Relaxed structures from a DFT study of CO2 adsorbed on 4H-SiC(0001), with one H on each top Si atom

They can include metastable forms and reference structures, such as a clean host or a free molecule. Learned potentials proposed many of the starting structures, and made any amorphous part.

A slab (C49H24O2Si48), relaxed in r2SCAN+rVV10 with the first 36 atoms held:
123
Lattice="10.6518 0 0 -5.3259 9.2248 0 0 0 28" pbc="T T F"
H 0 0 5
H 5.326 0 5
H 2.663 1.537 5
H 7.989 1.537 5
H 0 3.075 5
H 5.326 3.075 5
H -2.663 4.612 5
H 2.663 4.612 5
H 0 6.15 5
H 5.326 6.15 5
H -2.663 7.687 5
H 2.663 7.687 5
C 0 0 6.098
C 5.326 0 6.098
C 2.663 1.537 6.098
C 7.989 1.537 6.098
C 0 3.075 6.098
C 5.326 3.075 6.098
C -2.663 4.612 6.098
C 2.663 4.612 6.098
C 0 6.15 6.098
C 5.326 6.15 6.098
C -2.663 7.687 6.098
C 2.663 7.687 6.098
Si 3.551 0 6.729
Si 8.877 0 6.729
Si 0.888 1.537 6.729
Si 6.213 1.537 6.729
Si -1.775 3.075 6.729
Si 3.551 3.075 6.729
Si 0.888 4.612 6.729
Si 6.213 4.612 6.729
Si -1.775 6.15 6.729
Si 3.551 6.15 6.729
Si -4.438 7.687 6.729
Si 0.888 7.687 6.729
C 3.551 0 8.617
C 8.877 0 8.617
C 0.888 1.537 8.617
C 6.214 1.537 8.617
C -1.775 3.075 8.617
C 3.551 3.075 8.617
C 0.888 4.612 8.617
C 6.214 4.612 8.617
C -1.775 6.15 8.617
C 3.551 6.15 8.617
C -4.438 7.687 8.617
C 0.888 7.687 8.617
Si 0 0 9.246
Si 5.326 0 9.246
Si 2.664 1.537 9.246
Si 7.989 1.537 9.246
Si 0 3.075 9.245
Si 5.326 3.075 9.246
Si -2.663 4.612 9.246
Si 2.664 4.612 9.246
Si 0.001 6.15 9.246
Si 5.326 6.15 9.246
Si -2.663 7.687 9.246
Si 2.664 7.687 9.246
C 0.001 -0.001 11.129
C 5.327 -0.001 11.129
C 2.664 1.537 11.129
C 7.989 1.537 11.129
C 0.001 3.075 11.129
C 5.327 3.075 11.129
C -2.662 4.612 11.129
C 2.664 4.612 11.129
C 0.001 6.149 11.129
C 5.327 6.149 11.13
C -2.662 7.687 11.129
C 2.664 7.687 11.129
Si 1.776 -0.001 11.764
Si 7.102 -0.001 11.764
Si -0.887 1.537 11.763
Si 4.439 1.537 11.764
Si 1.777 3.075 11.762
Si 7.102 3.074 11.764
Si -0.887 4.612 11.763
Si 4.439 4.612 11.764
Si -3.55 6.149 11.764
Si 1.776 6.149 11.764
Si -0.887 7.687 11.764
Si 4.439 7.687 11.764
C 1.776 -0.001 13.656
C -0.887 1.537 13.655
C 4.439 1.537 13.656
C 1.777 3.074 13.654
C 7.102 3.074 13.656
C -0.886 4.612 13.656
C 4.439 4.612 13.656
C -3.55 6.149 13.657
C 1.776 6.149 13.655
C -0.887 7.687 13.655
C 4.439 7.687 13.656
C 1.776 9.224 13.655
Si 0.001 0 14.273
Si 2.664 1.537 14.272
Si 7.989 1.536 14.274
Si 0.002 3.073 14.265
Si 5.327 3.074 14.273
Si -2.661 4.611 14.27
Si 2.663 4.612 14.273
Si 5.327 6.149 14.273
Si 0.002 6.15 14.274
Si -2.661 7.686 14.273
Si 2.663 7.687 14.273
Si 0.001 9.224 14.273
H 0 0.003 15.764
H 2.663 1.539 15.762
H 7.989 1.534 15.762
H 0.01 3.07 15.756
H 5.328 3.075 15.764
H -2.658 4.611 15.763
H 2.661 4.611 15.763
H 0.001 6.15 15.763
H 5.327 6.149 15.763
H -2.661 7.685 15.763
H 2.663 7.686 15.763
H 0 9.223 15.763
O 9.013 2.718 18.19
C -1.045 3.716 18.196
O -0.451 4.713 18.206

A slab (C49H24O2Si48), relaxed in r2SCAN+rVV10 with the first 36 atoms held:
123
Lattice="10.6518 0 0 -5.3259 9.2248 0 0 0 28" pbc="T T F"
H 0 0 5
H 5.326 0 5
H 2.663 1.537 5
H 7.989 1.537 5
H 0 3.075 5
H 5.326 3.075 5
H -2.663 4.612 5
H 2.663 4.612 5
H 0 6.15 5
H 5.326 6.15 5
H -2.663 7.687 5
H 2.663 7.687 5
C 0 0 6.098
C 5.326 0 6.098
C 2.663 1.537 6.098
C 7.989 1.537 6.098
C 0 3.075 6.098
C 5.326 3.075 6.098
C -2.663 4.612 6.098
C 2.663 4.612 6.098
C 0 6.15 6.098
C 5.326 6.15 6.098
C -2.663 7.687 6.098
C 2.663 7.687 6.098
Si 3.551 0 6.729
Si 8.877 0 6.729
Si 0.888 1.537 6.729
Si 6.213 1.537 6.729
Si -1.775 3.075 6.729
Si 3.551 3.075 6.729
Si 0.888 4.612 6.729
Si 6.213 4.612 6.729
Si -1.775 6.15 6.729
Si 3.551 6.15 6.729
Si -4.438 7.687 6.729
Si 0.888 7.687 6.729
C 3.551 0 8.617
C 8.877 0 8.617
C 0.888 1.537 8.617
C 6.214 1.537 8.617
C -1.775 3.075 8.617
C 3.551 3.075 8.617
C 0.888 4.612 8.617
C 6.214 4.612 8.617
C -1.775 6.15 8.617
C 3.551 6.15 8.617
C -4.438 7.687 8.617
C 0.888 7.687 8.617
Si 0 0 9.246
Si 5.326 0 9.246
Si 2.663 1.537 9.246
Si 7.989 1.537 9.246
Si 0 3.075 9.246
Si 5.326 3.075 9.246
Si -2.663 4.612 9.246
Si 2.663 4.612 9.246
Si 0 6.15 9.246
Si 5.326 6.15 9.246
Si -2.663 7.687 9.246
Si 2.663 7.687 9.246
C 0 0 11.13
C 5.326 0 11.129
C 2.663 1.537 11.129
C 7.989 1.538 11.129
C 0 3.075 11.129
C 5.326 3.075 11.129
C -2.663 4.612 11.129
C 2.663 4.612 11.129
C 0 6.15 11.129
C 5.326 6.15 11.129
C -2.663 7.687 11.129
C 2.663 7.687 11.129
Si 1.775 0 11.764
Si 7.102 0 11.764
Si -0.887 1.537 11.764
Si 4.439 1.537 11.763
Si 1.775 3.075 11.763
Si 7.102 3.075 11.763
Si -0.887 4.612 11.764
Si 4.438 4.612 11.764
Si -3.55 6.15 11.764
Si 1.775 6.15 11.764
Si -0.887 7.687 11.764
Si 4.438 7.687 11.764
C 1.776 0 13.656
C 7.102 0 13.655
C -0.888 1.537 13.657
C 4.439 1.537 13.656
C 1.775 3.075 13.655
C 7.102 3.075 13.656
C -0.887 4.612 13.656
C 4.438 4.612 13.656
C -3.55 6.15 13.657
C 1.775 6.15 13.655
C -0.888 7.687 13.655
C 4.439 7.687 13.656
Si 0 0 14.273
Si 2.663 1.538 14.268
Si 7.989 1.537 14.273
Si 0 3.075 14.273
Si 5.326 3.075 14.268
Si -2.663 4.612 14.273
Si 2.662 4.614 14.274
Si 5.326 6.15 14.274
Si 0 6.15 14.273
Si -2.662 7.687 14.273
Si 2.663 7.687 14.273
Si 0.001 9.223 14.274
H 0.001 0 15.764
H 2.66 1.537 15.76
H 7.987 1.537 15.764
H 0.002 3.074 15.764
H 5.328 3.076 15.76
H 2.662 4.614 15.762
H 7.988 4.611 15.764
H 5.325 6.148 15.764
H 0.001 6.15 15.763
H -2.662 7.689 15.764
H 2.662 7.687 15.763
H 0.002 9.221 15.762
O 4.562 1.291 18.169
C 4 2.306 18.174
O 3.438 3.321 18.183

A slab (C49H24O2Si48), relaxed in r2SCAN+rVV10 with the first 36 atoms held:
123
Lattice="10.6518 0 0 -5.3259 9.2248 0 0 0 28" pbc="T T F"
H 0 0 5
H 5.326 0 5
H 2.663 1.537 5
H 7.989 1.537 5
H 0 3.075 5
H 5.326 3.075 5
H -2.663 4.612 5
H 2.663 4.612 5
H 0 6.15 5
H 5.326 6.15 5
H -2.663 7.687 5
H 2.663 7.687 5
C 0 0 6.098
C 5.326 0 6.098
C 2.663 1.537 6.098
C 7.989 1.537 6.098
C 0 3.075 6.098
C 5.326 3.075 6.098
C -2.663 4.612 6.098
C 2.663 4.612 6.098
C 0 6.15 6.098
C 5.326 6.15 6.098
C -2.663 7.687 6.098
C 2.663 7.687 6.098
Si 3.551 0 6.729
Si 8.877 0 6.729
Si 0.888 1.537 6.729
Si 6.213 1.537 6.729
Si -1.775 3.075 6.729
Si 3.551 3.075 6.729
Si 0.888 4.612 6.729
Si 6.213 4.612 6.729
Si -1.775 6.15 6.729
Si 3.551 6.15 6.729
Si -4.438 7.687 6.729
Si 0.888 7.687 6.729
C 3.551 0 8.617
C 8.877 0 8.617
C 0.888 1.537 8.617
C 6.214 1.537 8.617
C -1.775 3.075 8.617
C 3.551 3.075 8.617
C 0.888 4.612 8.617
C 6.214 4.612 8.617
C -1.775 6.15 8.617
C 3.551 6.15 8.617
C -4.438 7.687 8.617
C 0.888 7.687 8.617
Si 0 0 9.246
Si 5.326 0 9.246
Si 2.663 1.538 9.246
Si 7.989 1.537 9.246
Si 0.001 3.075 9.246
Si 5.326 3.075 9.246
Si -2.663 4.612 9.246
Si 2.663 4.612 9.246
Si 0 6.15 9.246
Si 5.326 6.15 9.246
Si -2.662 7.687 9.246
Si 2.663 7.687 9.246
C 0 0 11.129
C 5.326 0 11.13
C 2.663 1.538 11.129
C 7.989 1.537 11.129
C 0.001 3.075 11.129
C 5.326 3.075 11.129
C -2.663 4.612 11.129
C 2.663 4.613 11.13
C 0.001 6.15 11.129
C 5.326 6.15 11.129
C -2.662 7.688 11.129
C 2.663 7.687 11.13
Si 1.776 0 11.764
Si 7.102 0 11.764
Si -0.887 1.538 11.764
Si 4.439 1.538 11.765
Si 1.776 3.075 11.765
Si 7.101 3.075 11.763
Si -0.887 4.613 11.763
Si 4.439 4.612 11.765
Si -3.55 6.15 11.763
Si 1.776 6.15 11.765
Si -0.887 7.688 11.764
Si 4.439 7.688 11.764
C 1.776 0 13.655
C 7.102 0 13.657
C -0.887 1.538 13.657
C 4.439 1.538 13.656
C 1.776 3.075 13.657
C 7.101 3.075 13.655
C -0.887 4.613 13.655
C 4.439 4.613 13.657
C -3.55 6.15 13.655
C 1.776 6.15 13.657
C -0.887 7.688 13.656
C 4.439 7.688 13.656
Si 0.001 0 14.273
Si 5.326 0 14.274
Si 2.664 1.538 14.274
Si 7.989 1.538 14.273
Si 0.001 3.075 14.273
Si 5.326 3.075 14.275
Si -2.662 4.612 14.266
Si 2.663 4.613 14.275
Si 0 6.15 14.275
Si 5.327 6.15 14.271
Si -2.662 7.688 14.273
Si 2.663 7.688 14.274
H 0.001 -0.001 15.763
H 5.326 0 15.764
H 2.663 1.537 15.764
H 7.989 1.54 15.764
H -0.001 3.076 15.764
H 5.329 3.075 15.765
H -2.659 4.607 15.757
H 2.664 4.613 15.765
H -0.003 6.149 15.765
H 5.33 6.153 15.762
H -2.665 7.688 15.762
H 2.665 7.688 15.764
O 6.257 4.635 18.215
C 7.12 5.411 18.235
O -2.668 6.186 18.26
